Relaxed surfaces of La3O7 (P21/m)

Miller indices refer to the conventional cell with roughly a = 6.9 Å, b = 4.1 Å, c = 21.8 Å, beta = 83.9°. A slab's termination, or an adsorbate's site, needn't be the most stable one. Unless it was free, the lattice is the bulk crystal's, which may come from another functional.

A (001) slab (24 La and 56 O atoms, net moment 8 μB), relaxed in r2SCAN:
80
Lattice="6.8923 0 0 0 8.2687 0 0 0 36.0164" pbc="T T F"
O 2.191 0.342 7.726
O 2.198 4.476 7.726
O 6.767 2.308 8.026
O 6.739 6.395 8.063
O 2.674 1.137 8.67
O 5.99 3.172 8.672
O 2.675 5.274 8.67
O 5.99 7.311 8.67
La 1.457 3.224 9.836
La 1.461 7.36 9.837
La 4.924 1.089 9.918
La 4.926 5.224 9.912
O 0.319 1.13 10.536
O 3.804 3.136 10.5
O 0.322 5.268 10.538
O 3.801 7.272 10.504
O 4.879 1.092 12.291
O 1.449 3.191 12.317
O 4.879 5.226 12.29
O 1.449 7.327 12.317
La 0.351 1.119 12.926
La 3.775 3.165 12.922
La 0.35 5.253 12.925
La 3.775 7.297 12.923
O 2.735 1.108 14.212
O 6.174 3.176 14.211
O 2.735 5.242 14.212
O 6.174 7.31 14.211
O 1.608 1.108 15.176
O 5.044 3.175 15.171
O 1.608 5.243 15.176
O 5.044 7.309 15.172
La 3.991 1.107 16.46
La 0.543 3.176 16.458
La 3.991 5.242 16.46
La 0.544 7.31 16.458
O 6.34 1.108 17.063
O 2.89 3.175 17.064
O 6.34 5.243 17.063
O 2.89 7.309 17.064
O 3.982 1.108 18.894
O 0.533 3.176 18.895
O 3.982 5.242 18.894
O 0.533 7.31 18.896
La 6.329 1.109 19.5
La 2.882 3.174 19.498
La 6.329 5.243 19.5
La 2.882 7.309 19.498
O 1.829 1.108 20.787
O 5.265 3.176 20.783
O 1.829 5.242 20.786
O 5.264 7.31 20.782
O 0.698 1.109 21.748
O 4.138 3.175 21.747
O 0.699 5.243 21.747
O 4.138 7.31 21.747
La 3.097 1.098 23.037
La 6.523 3.186 23.033
La 3.097 5.23 23.035
La 6.522 7.321 23.032
O 5.423 1.124 23.641
O 5.423 5.26 23.642
O 1.993 3.159 23.669
O 1.994 7.294 23.667
O 6.551 3.201 25.42
O 6.554 7.332 25.423
O 3.069 1.069 25.459
O 3.072 5.205 25.454
La 1.947 3.157 26.048
La 1.949 7.291 26.039
La 5.417 1.157 26.123
La 5.411 5.293 26.12
O 0.883 1.105 27.286
O 4.197 3.208 27.288
O 0.882 5.246 27.289
O 4.199 7.339 27.289
O 0.1 0.254 27.942
O 0.137 4.323 27.89
O 4.676 2.411 28.232
O 4.681 6.543 28.232
